Relaxed structures from a DFT study of interstitial O near the interface of amorphous HfO2 on amorphous In3GaZn2O8

They can include metastable forms and reference structures, such as a clean host or a free molecule. Learned potentials proposed many of the starting structures, and made any amorphous part.

A periodic cell (Ga10Hf40In30O161Zn20, charge +2), relaxed in HSE06:
261
Lattice="11 0 0 0 11 0 0 0 26.6804" pbc="T T T"
O 4.41 5.733 0.335
In 1.759 9.212 0.298
O 5.095 10.983 0.534
O 3.534 8.252 0.714
Ga 0.841 4.047 0.76
O 10.52 5.358 0.923
In 9.646 1.794 0.955
Zn 5.098 1.845 1.127
O 0.457 7.734 1.115
O 7.069 5.268 1.41
Zn 6.935 7.362 1.425
O 8.89 7.333 1.547
O 7.459 9.661 1.463
In 9.643 9.371 1.806
O 0.61 2.558 1.907
O 0.732 10.162 1.925
In 1.9 0.91 1.991
O 1.966 5.032 1.968
In 4.872 9.495 1.988
In 3.695 6.486 2.103
Zn 7.245 0.363 2.369
O 3.578 2.117 2.439
In 8.922 5.249 2.357
Ga 0.771 6.43 2.419
O 9.265 0.383 2.484
O 6.475 2.248 2.513
Zn 5.976 4.106 2.451
O 9.194 3.186 2.773
O 5.413 7.596 2.753
O 3.132 10.371 2.954
Zn 3.048 3.786 3.282
O 2.163 7.325 3.273
O 4.631 5.007 3.445
O 5.785 10.666 3.581
O 10.519 5.951 3.663
In 1.569 9.203 3.753
Zn 4.237 0.826 3.851
O 10.285 9.071 3.901
Zn 7.799 2.416 3.968
In 0.01 3.34 4.001
O 7.913 5.613 4.231
O 0.681 1.265 4.299
In 9.966 0.093 4.531
In 5.771 6.557 4.666
In 9.246 7.365 4.684
O 1.862 3.943 4.77
O 8.027 0.643 4.935
O 7.282 8.066 4.89
In 6.639 9.9 5.359
O 3.478 1.306 5.499
O 9.807 3.656 5.646
O 7.075 3.068 5.664
O 3.85 6.866 5.736
Ga 8.095 4.633 5.839
O 1.87 9.178 5.811
In 2.598 5.226 6.224
In 1.534 1.188 6.254
O 6.319 5.464 6.334
O 4.746 9.681 6.371
O 10.688 0.023 6.537
O 9.894 7.925 6.559
Ga 3.389 8.413 6.605
Zn 5.505 3.565 6.847
Ga 4.256 0.392 6.902
In 7.628 1.412 6.931
Zn 0.313 9.159 6.985
O 7.46 10.353 7.218
O 5.573 1.547 7.403
O 8.803 5.317 7.435
O 3.82 4.191 7.482
O 1.01 5.498 7.478
In 10.544 3.964 7.672
O 2.727 0.311 7.895
O 0.837 2.265 7.927
Ga 9.135 7.051 7.939
O 9.061 2.281 8.079
Zn 6.444 6.008 8.143
O 2.936 8.072 8.403
In 10.298 0.555 8.566
O 7.533 7.557 8.745
O 6.349 4.036 8.794
O 0.502 9.73 8.888
Zn 1.408 6.666 8.99
In 7.041 9.671 9.104
O 10.387 7.004 9.296
Zn 5.421 1.311 9.41
Zn 2.105 1.997 9.379
In 4.332 4.434 9.508
In 2.624 9.883 9.494
O 4.997 10.379 9.594
O 9.055 10.021 9.743
O 7.283 1.181 9.763
In 8.006 3.298 9.763
O 9.99 4.221 9.794
O 5.306 6.38 9.752
O 3.99 2.446 9.908
O 2.681 5.611 10.221
Ga 10.492 8.766 10.263
O 10.409 1.203 10.507
O 2.293 0.481 10.75
In 3.736 7.32 10.715
O 1.319 7.921 10.749
Ga 9.748 5.88 10.78
In 6.955 7.043 11.007
O 1.626 2.972 11.178
O 7.956 5.251 11.186
O 6.654 9.084 11.182
In 8.54 0.542 11.278
O 9.12 7.631 11.323
O 3.541 9.153 11.527
In 10.591 3.03 11.597
Ga 5.149 10.121 11.557
Zn 0.711 0.335 11.796
O 8.489 2.676 11.788
In 3.545 1.924 11.932
In 2.03 4.79 12.082
O 10.762 9.642 12.058
O 5.429 0.902 12.236
O 4.015 4.042 12.171
O 10.85 5.222 12.151
O 5.212 6.808 12.468
In 1.254 8.274 12.793
Zn 8.039 4.203 12.912
O 10.781 1.46 13.126
In 9.052 8.731 13.085
O 8.129 10.715 13.127
Ga 4.947 5.157 13.243
O 2.152 6.424 13.455
O 2.649 0.969 13.575
O 5.208 9.874 13.648
O 1.177 3.833 13.916
O 6.409 4.263 13.86
O 10.595 7.501 13.918
Zn 5.76 8.025 13.975
O 7.625 7.675 14.082
Hf 6.322 0.484 14.176
Hf 0.028 5.582 14.328
Zn 3.368 10.3 14.325
O 9.309 4.442 14.378
Zn 9.694 0.624 14.602
Hf 1.164 1.949 14.6
O 2.178 8.765 14.627
O 4.291 5.367 14.999
O 5.224 2.052 15.097
O 0.393 10.894 15.333
O 7.986 0.67 15.437
Hf 2.982 6.957 15.37
O 10.453 2.344 15.699
Zn 8.226 6.825 15.652
O 4.723 8.042 15.662
Hf 5.761 3.991 15.784
O 1.421 5.739 15.954
O 5.734 10.857 16.096
O 2.406 2.359 16.174
O 9.907 5.925 16.235
Hf 9.367 3.775 16.331
O 3.082 10.7 16.295
O 7.481 3.019 16.516
O 6.878 5.558 16.472
Hf 1.284 9.729 16.646
Hf 4.22 1.307 16.766
O 7.387 8.225 16.999
Hf 5.548 9.154 17.131
O 2.226 7.822 17.191
O 4.463 3.546 17.31
O 10.65 8.378 17.337
Hf 7.715 1.074 17.362
Hf 0.497 6.486 17.641
O 10.997 4.202 17.665
Hf 2.03 3.415 17.81
O 9.37 10.77 17.762
O 5.824 1.395 18.207
O 9.207 2.284 18.262
Hf 6.617 6.277 18.287
Hf 8.854 8.865 18.308
O 8.718 6.596 18.366
O 5.056 7.5 18.354
O 1.194 10.723 18.443
O 7.065 10.18 18.522
O 3.281 1.962 18.644
O 4.342 10.015 18.615
O 2.15 5.192 18.744
O 0.871 2.229 19.072
Hf 10.465 0.713 19.176
O 6.04 4.76 19.232
Hf 5.15 3.008 19.423
Hf 10.267 3.729 19.582
O 10.773 5.887 19.615
O 8.071 7.16 19.56
Hf 3.598 8.263 19.584
O 1.59 7.768 19.898
Hf 2.454 0.691 20.051
O 10.102 8.612 20.126
Hf 5.864 10.79 20.09
O 9.143 9.694 20.297
O 6.787 2.393 20.418
O 8.688 4.572 20.505
O 4.452 1.114 20.683
O 9.843 2.006 20.727
Hf 1.64 5.793 20.687
O 3.721 6.566 20.696
O 0.517 0.106 20.902
O 5.081 9.043 20.917
O 2.733 9.809 20.881
O 0.55 3.978 21.135
O 4.287 3.721 21.15
Hf 9.397 6.365 21.218
Hf 0.809 9.053 21.379
O 7.103 10.742 21.595
O 2.252 1.855 21.717
Hf 7.548 3.45 21.879
O 0.219 6.909 22.009
O 8.054 7.602 22.033
Hf 0.294 2.086 22.182
Hf 4.469 5.486 22.297
O 6.491 5.164 22.351
O 2.358 5.607 22.574
Hf 8.251 9.544 22.581
Hf 4.16 2.152 22.657
Hf 3.999 9.155 22.696
O 10.292 9.365 22.82
O 2.082 8.516 22.905
O 8.962 5.343 22.979
O 4.246 0.065 23.134
O 6.24 2.354 23.158
O 8.954 2.619 23.204
O 4.931 7.372 23.289
O 0.623 0.639 23.732
O 4.111 4.013 23.66
O 0.466 3.22 23.849
Hf 7.311 6.584 23.781
Hf 1.407 6.805 23.881
O 7.398 8.635 24.217
O 8.676 10.91 24.184
Hf 7.571 1.674 24.6
O 3.226 1.821 24.569
Hf 9.741 4.209 24.558
Hf 10.524 10.204 24.728
O 6.176 0.19 24.928
O 3.865 9.201 24.865
O 0.014 5.845 24.961
O 5.83 5.777 24.988
O 2.904 6.261 25.055
Hf 4.175 0.133 25.297
Hf 1.201 1.866 25.299
O 0.632 8.462 25.255
O 8.043 3.483 25.408
O 8.512 6.18 25.398
Hf 3.87 4.298 25.627
Hf 4.572 7.361 25.619
Hf 7.341 9.893 26.071
O 10.891 0.527 26.21
O 10.596 3.091 26.203
O 9.334 9.13 26.216
O 2.175 3.487 26.291
Zn 6.777 4.622 26.301
O 5.287 3.138 26.405
Hf 10.072 7.08 26.377
O 2.42 0.267 26.523
O 6.145 8.256 26.52
O 8.015 0.945 26.56

A periodic cell (Ga10Hf40In30O161Zn20, charge +1, net moment 1 μB), relaxed in HSE06:
261
Lattice="11 0 0 0 11 0 0 0 26.6804" pbc="T T T"
O 4.415 5.774 0.324
In 1.743 9.213 0.264
O 5.022 0.021 0.536
O 3.535 8.284 0.698
Ga 0.837 4.059 0.752
In 9.64 1.81 0.936
O 10.516 5.374 0.949
Zn 5.053 1.867 1.12
O 0.453 7.747 1.098
O 7.067 5.31 1.409
Zn 6.927 7.4 1.394
O 7.423 9.674 1.416
O 8.883 7.364 1.56
In 9.617 9.396 1.784
In 1.899 0.924 1.939
O 0.599 2.566 1.901
O 0.703 10.187 1.889
O 1.965 5.053 1.952
In 4.849 9.527 1.981
In 3.681 6.521 2.088
Zn 7.211 0.394 2.298
O 3.554 2.14 2.449
Zn 5.933 4.125 2.364
In 8.906 5.269 2.371
Ga 0.752 6.438 2.405
O 9.228 0.403 2.467
O 6.462 2.274 2.488
O 5.405 7.628 2.731
O 9.18 3.204 2.786
O 3.104 10.399 2.937
Zn 3.034 3.82 3.277
O 2.14 7.355 3.252
O 4.627 5.032 3.417
O 5.764 10.706 3.559
O 10.504 5.987 3.667
In 1.518 9.234 3.699
Zn 4.196 0.839 3.862
O 10.246 9.103 3.885
Zn 7.751 2.445 3.962
In 10.997 3.347 4.011
O 0.644 1.282 4.314
O 7.902 5.641 4.252
In 9.924 0.12 4.519
In 5.76 6.574 4.649
In 9.223 7.397 4.677
O 1.844 4 4.754
O 7.991 0.678 4.939
O 7.259 8.101 4.877
In 6.612 9.936 5.34
O 3.444 1.314 5.518
O 7.052 3.103 5.678
O 9.795 3.682 5.655
O 3.814 6.904 5.676
O 1.82 9.287 5.749
Ga 8.083 4.658 5.858
In 2.574 5.267 6.225
In 1.5 1.112 6.26
O 4.716 9.71 6.338
O 6.301 5.516 6.351
O 10.622 0.021 6.533
Ga 3.329 8.463 6.52
O 9.874 7.916 6.565
Ga 4.234 0.408 6.923
In 7.605 1.437 6.936
Zn 5.49 3.605 6.873
Zn 0.29 9.163 6.982
O 7.418 10.376 7.218
O 5.546 1.579 7.408
O 3.813 4.264 7.496
O 8.789 5.305 7.466
O 0.999 5.503 7.503
In 10.548 3.965 7.675
O 2.712 0.287 7.926
O 0.818 2.238 7.928
Ga 9.12 7.038 7.95
O 9.04 2.306 8.087
Zn 6.345 6.055 8.168
O 2.792 8.105 8.255
In 10.27 0.573 8.567
O 6.309 4.09 8.822
O 7.507 7.56 8.751
O 0.446 9.762 8.873
Zn 1.444 6.717 8.989
In 7.01 9.678 9.102
Zn 2.117 1.918 9.349
O 10.362 7.019 9.316
Zn 5.403 1.33 9.417
In 4.277 4.471 9.538
In 2.586 9.781 9.527
O 4.999 10.395 9.596
O 7.263 1.248 9.77
In 7.985 3.35 9.766
O 9.998 4.236 9.804
O 5.243 6.425 9.838
O 9.01 10.039 9.76
O 3.961 2.46 9.896
O 2.637 5.653 10.268
Ga 10.466 8.798 10.265
O 10.393 1.198 10.519
O 2.29 0.444 10.749
O 1.284 8.028 10.714
Ga 9.76 5.899 10.799
In 6.978 7.061 10.967
In 3.754 7.18 11.136
O 1.626 2.961 11.203
O 7.973 5.266 11.197
O 6.647 9.092 11.194
In 8.505 0.573 11.277
O 9.114 7.652 11.367
O 3.539 9.142 11.532
Ga 5.136 10.122 11.549
In 10.583 3.034 11.564
Zn 0.714 0.372 11.824
O 8.49 2.704 11.793
In 3.527 1.924 11.92
O 4.024 4.071 12.133
In 2.007 4.779 12.123
O 10.753 9.682 12.093
O 5.399 0.897 12.245
O 10.843 5.235 12.188
O 5.403 6.775 12.57
In 1.275 8.316 12.774
Zn 8.035 4.204 12.937
O 10.785 1.519 13.143
In 9.084 8.782 13.115
O 8.101 10.75 13.119
O 2.554 6.595 13.188
Ga 4.959 5.118 13.272
O 2.608 1.011 13.577
O 5.176 9.854 13.639
O 6.381 4.142 13.846
O 10.664 7.491 13.882
O 1.194 3.929 13.968
Zn 5.851 8.057 14.027
Hf 6.311 0.45 14.185
O 7.72 7.916 14.332
Zn 3.349 10.346 14.314
Hf 10.948 5.587 14.386
O 9.193 4.577 14.469
Zn 9.685 0.73 14.633
Hf 1.143 2.008 14.647
O 2.179 8.787 14.631
O 4.274 5.327 15.003
O 5.213 1.988 15.119
Hf 3.077 7.022 15.335
O 7.971 0.694 15.439
O 0.391 10.97 15.367
O 10.401 2.471 15.67
O 4.832 8.009 15.71
Hf 5.743 3.939 15.782
Zn 8.294 6.844 15.762
O 1.447 5.915 15.854
O 5.745 10.761 16.093
O 2.421 2.366 16.189
O 9.974 5.976 16.303
O 3.042 10.718 16.278
O 6.796 5.574 16.395
Hf 9.335 3.888 16.463
O 7.461 3.033 16.56
Hf 1.282 9.76 16.657
Hf 4.24 1.235 16.794
O 2.364 7.866 17.22
Hf 5.716 9.078 17.209
O 4.501 3.488 17.342
O 7.564 8.024 17.307
Hf 7.738 1.089 17.363
O 10.719 8.359 17.407
O 0.128 4.177 17.625
Hf 0.672 6.503 17.695
O 9.433 10.785 17.682
Hf 2.046 3.367 17.857
O 5.842 1.348 18.205
O 9.224 2.284 18.262
Hf 6.668 6.108 18.279
O 5.162 7.438 18.398
Hf 9.018 8.971 18.438
O 8.6 5.063 18.458
O 4.427 9.957 18.54
O 7.129 10.175 18.512
O 1.176 10.69 18.467
O 3.292 1.879 18.643
O 2.254 5.187 18.705
O 0.881 2.206 19.114
O 8.529 6.371 19.117
Hf 10.432 0.698 19.235
Hf 5.125 2.957 19.431
O 5.919 4.751 19.365
Hf 3.604 8.203 19.493
Hf 10.226 3.745 19.558
O 10.847 5.806 19.591
O 1.597 7.67 19.771
Hf 2.434 0.657 20.072
O 10.05 8.28 20.127
Hf 5.877 10.788 20.083
O 9.143 10.137 20.222
O 6.788 2.31 20.378
O 4.446 1.077 20.681
O 9.843 2.009 20.739
Hf 1.681 5.729 20.688
O 3.729 6.569 20.709
O 8.856 4.479 20.849
O 2.704 9.734 20.769
O 0.551 0.097 20.931
O 5.064 9.046 20.868
O 0.63 3.941 21.094
O 4.282 3.678 21.177
Hf 9.444 6.386 21.195
Hf 0.744 8.977 21.258
O 2.27 1.835 21.733
O 6.997 10.728 21.671
O 7.965 7.605 21.845
Hf 7.488 3.381 21.863
O 0.281 6.856 21.985
Hf 0.314 2.11 22.152
Hf 4.492 5.471 22.296
O 6.518 5.13 22.367
Hf 8.283 9.53 22.461
O 2.392 5.589 22.589
Hf 3.971 9.133 22.628
Hf 4.144 2.129 22.672
O 2.049 8.504 22.816
O 10.312 9.329 22.778
O 4.205 0.036 23.118
O 9.03 5.565 23.106
O 6.216 2.306 23.176
O 8.909 2.668 23.212
O 4.933 7.382 23.265
O 0.625 0.655 23.718
O 4.13 4.002 23.674
O 0.438 3.234 23.836
Hf 7.331 6.6 23.753
Hf 1.407 6.815 23.861
O 7.508 8.622 24.142
O 8.681 10.915 24.127
Hf 9.721 4.236 24.55
Hf 7.572 1.665 24.598
O 3.226 1.809 24.578
Hf 10.529 10.213 24.671
O 3.812 9.18 24.831
O 6.166 0.164 24.929
O 5.83 5.793 24.955
O 0.023 5.861 24.983
O 2.9 6.266 25.049
O 0.643 8.479 25.218
Hf 4.154 0.102 25.278
Hf 1.183 1.88 25.282
O 8.046 3.47 25.428
O 8.464 6.178 25.486
Hf 3.873 4.321 25.63
Hf 4.566 7.372 25.587
Hf 7.375 9.875 26.009
O 10.861 0.549 26.172
O 10.596 3.121 26.204
O 9.355 9.14 26.199
O 2.177 3.491 26.286
Zn 6.821 4.691 26.276
Hf 10.06 7.081 26.372
O 6.166 8.264 26.437
O 2.386 0.267 26.498
O 8.015 0.93 26.543
O 5.29 3.205 26.459

A periodic cell (Ga10Hf40In30O161Zn20), relaxed in HSE06:
261
Lattice="11 0 0 0 11 0 0 0 26.6804" pbc="T T T"
O 4.396 5.783 0.341
In 1.748 9.24 0.274
O 5.068 0.045 0.55
O 3.52 8.292 0.717
Ga 0.843 4.086 0.753
In 9.659 1.838 0.947
O 10.529 5.406 0.951
Zn 5.084 1.898 1.133
O 0.449 7.783 1.129
O 7.066 5.32 1.425
Zn 6.932 7.409 1.422
O 7.44 9.695 1.461
O 8.885 7.378 1.574
In 9.622 9.421 1.797
In 1.915 0.948 1.922
O 0.617 2.595 1.911
O 0.709 10.219 1.897
O 1.967 5.075 1.963
In 4.869 9.534 1.972
In 3.679 6.538 2.106
Zn 7.227 0.424 2.317
O 3.57 2.157 2.447
Zn 5.961 4.151 2.433
In 8.918 5.284 2.368
Ga 0.753 6.459 2.418
O 9.246 0.432 2.483
O 6.472 2.301 2.515
O 9.192 3.222 2.778
O 5.402 7.638 2.753
O 3.117 10.413 2.923
Zn 3.037 3.831 3.27
O 2.139 7.37 3.273
O 4.624 5.047 3.439
O 5.768 10.72 3.56
O 10.506 5.996 3.675
In 1.527 9.259 3.692
Zn 4.198 0.847 3.862
O 10.252 9.113 3.887
Zn 7.785 2.456 3.978
In 0.01 3.349 4.01
O 7.898 5.638 4.246
O 0.653 1.286 4.322
In 9.931 0.128 4.529
O 1.853 4.005 4.749
In 5.76 6.588 4.664
In 9.226 7.404 4.67
O 7.997 0.685 4.942
O 7.266 8.107 4.872
In 6.613 9.942 5.331
O 3.448 1.309 5.52
O 9.793 3.672 5.64
O 7.055 3.102 5.683
O 3.817 6.907 5.675
O 1.823 9.299 5.742
Ga 8.082 4.66 5.855
In 2.586 5.264 6.222
In 1.507 1.098 6.266
O 4.718 9.704 6.327
O 6.307 5.519 6.351
O 10.624 0.012 6.535
Ga 3.326 8.466 6.513
O 9.877 7.913 6.557
Ga 4.236 0.397 6.927
In 7.6 1.427 6.948
Zn 5.494 3.596 6.873
Zn 0.295 9.154 6.979
O 7.417 10.364 7.207
O 5.545 1.571 7.403
O 3.82 4.258 7.491
O 8.799 5.296 7.455
O 0.999 5.492 7.48
In 10.554 3.953 7.667
O 2.712 0.265 7.92
O 0.824 2.229 7.922
Ga 9.12 7.031 7.939
O 9.053 2.296 8.069
Zn 6.336 6.046 8.172
O 2.785 8.095 8.239
In 10.27 0.56 8.569
O 7.508 7.545 8.735
O 6.311 4.073 8.808
O 0.447 9.748 8.866
Zn 1.444 6.702 8.972
In 7.008 9.651 9.088
O 10.379 7.002 9.287
Zn 5.404 1.316 9.421
Zn 2.102 1.91 9.364
In 4.281 4.448 9.539
In 2.586 9.763 9.529
O 5.005 10.382 9.572
O 7.27 1.241 9.735
In 7.995 3.34 9.747
O 9.007 10.027 9.735
O 10.002 4.215 9.788
O 5.237 6.406 9.827
O 3.959 2.439 9.89
O 2.63 5.628 10.237
Ga 10.466 8.781 10.251
O 10.391 1.181 10.519
O 2.286 0.424 10.745
O 1.298 8.014 10.7
Ga 9.758 5.882 10.768
In 6.965 7.038 10.987
In 3.734 7.157 11.127
O 1.613 2.935 11.176
O 7.968 5.248 11.162
O 6.632 9.063 11.17
In 8.495 0.563 11.261
O 9.121 7.638 11.318
O 3.553 9.126 11.511
Ga 5.139 10.111 11.537
In 10.577 3.007 11.586
Zn 0.721 0.357 11.84
O 8.483 2.688 11.769
In 3.527 1.896 11.926
O 4.01 4.043 12.108
In 1.998 4.752 12.092
O 10.839 5.213 12.15
O 10.752 9.663 12.067
O 5.394 0.868 12.227
O 5.365 6.736 12.544
In 1.267 8.295 12.766
Zn 7.998 4.189 12.9
O 2.551 6.564 13.144
In 9.074 8.774 13.074
O 8.048 10.704 13.057
O 10.779 1.478 13.154
Ga 4.932 5.083 13.269
O 2.584 0.99 13.567
O 5.169 9.844 13.664
O 6.351 4.091 13.81
O 10.649 7.463 13.841
O 1.175 3.885 13.916
Zn 5.819 8.033 13.99
O 7.683 7.742 14.107
Hf 6.316 0.407 14.217
Hf 10.923 5.544 14.337
Zn 3.331 10.349 14.337
O 9.161 4.552 14.407
O 2.197 8.762 14.593
Zn 9.73 0.704 14.691
Hf 1.139 1.998 14.679
O 4.275 5.296 15.001
O 5.178 1.934 15.101
Hf 3.057 6.99 15.31
O 8.025 0.45 15.431
O 0.429 10.925 15.397
Zn 8.255 6.742 15.589
O 10.403 2.424 15.671
O 4.821 7.97 15.678
Hf 5.772 3.911 15.776
O 1.44 5.847 15.769
O 2.428 2.368 16.211
O 9.965 5.954 16.218
O 5.779 10.755 16.162
O 3.06 10.699 16.303
O 7.439 2.828 16.412
Hf 9.227 3.86 16.438
O 6.91 5.466 16.378
Hf 1.299 9.723 16.707
Hf 4.277 1.212 16.826
O 7.595 7.987 17.066
O 2.309 7.809 17.153
Hf 5.734 8.952 17.193
Hf 7.752 0.951 17.34
O 4.582 3.423 17.343
O 10.697 8.297 17.407
O 0.127 4.151 17.584
Hf 0.596 6.432 17.578
O 9.437 10.704 17.769
Hf 2.024 3.359 17.877
O 9.231 2.148 18.227
O 8.632 4.702 18.212
O 5.888 1.288 18.295
Hf 7.031 6.01 18.351
O 5.274 7.389 18.427
Hf 8.92 8.808 18.393
O 7.137 10.063 18.508
O 1.226 10.688 18.491
O 4.446 9.898 18.56
O 3.316 1.894 18.67
O 2.184 5.213 18.692
O 0.873 2.193 19.104
Hf 10.461 0.693 19.211
O 5.962 4.786 19.341
Hf 5.196 2.99 19.44
Hf 10.065 3.773 19.436
O 10.737 5.955 19.509
O 8.249 7.168 19.485
Hf 3.729 8.163 19.544
O 1.663 7.783 19.89
Hf 5.873 10.749 20.046
Hf 2.458 0.694 20.092
O 10.177 8.762 20.149
O 6.832 2.421 20.442
O 9.191 9.81 20.35
Hf 1.601 5.796 20.644
O 4.485 1.075 20.709
O 9.811 2.035 20.702
O 8.747 4.604 20.744
O 3.726 6.497 20.684
O 5.104 9.008 20.92
O 2.787 9.814 20.886
O 0.552 0.144 20.951
O 0.517 4.027 21.029
Hf 9.37 6.463 21.127
O 4.324 3.686 21.182
Hf 0.879 9.069 21.369
O 7.098 10.745 21.568
O 2.271 1.91 21.724
Hf 7.512 3.481 21.918
O 0.225 6.958 21.958
Hf 0.295 2.199 22.096
O 8.047 7.668 22.06
Hf 4.464 5.484 22.283
O 6.484 5.202 22.399
O 2.331 5.611 22.55
Hf 8.275 9.591 22.574
Hf 4.167 2.158 22.665
Hf 4.014 9.176 22.681
O 10.319 9.399 22.83
O 2.106 8.529 22.928
O 8.969 5.491 23.078
O 4.256 0.08 23.153
O 6.227 2.369 23.214
O 8.932 2.678 23.228
O 4.913 7.392 23.297
O 0.608 0.711 23.713
O 4.094 4.034 23.671
O 0.446 3.292 23.815
Hf 7.33 6.634 23.786
Hf 1.397 6.814 23.845
O 7.412 8.691 24.238
O 8.68 10.96 24.195
Hf 9.725 4.273 24.542
Hf 7.576 1.718 24.63
O 3.22 1.841 24.576
Hf 10.541 10.262 24.703
O 3.862 9.232 24.873
O 6.18 0.225 24.954
O 5.825 5.817 25.003
O 0.011 5.897 24.983
O 2.893 6.293 25.043
Hf 4.172 0.158 25.3
Hf 1.184 1.933 25.252
O 0.628 8.509 25.252
O 8.055 3.523 25.444
O 8.477 6.245 25.483
Hf 3.88 4.343 25.63
Hf 4.562 7.392 25.605
Hf 7.35 9.916 26.056
O 10.892 0.6 26.196
O 10.608 3.154 26.203
O 9.347 9.184 26.23
O 2.185 3.526 26.29
Zn 6.801 4.698 26.302
O 5.296 3.197 26.428
Hf 10.07 7.127 26.382
O 2.411 0.29 26.515
O 6.126 8.305 26.524
O 8.011 0.981 26.589
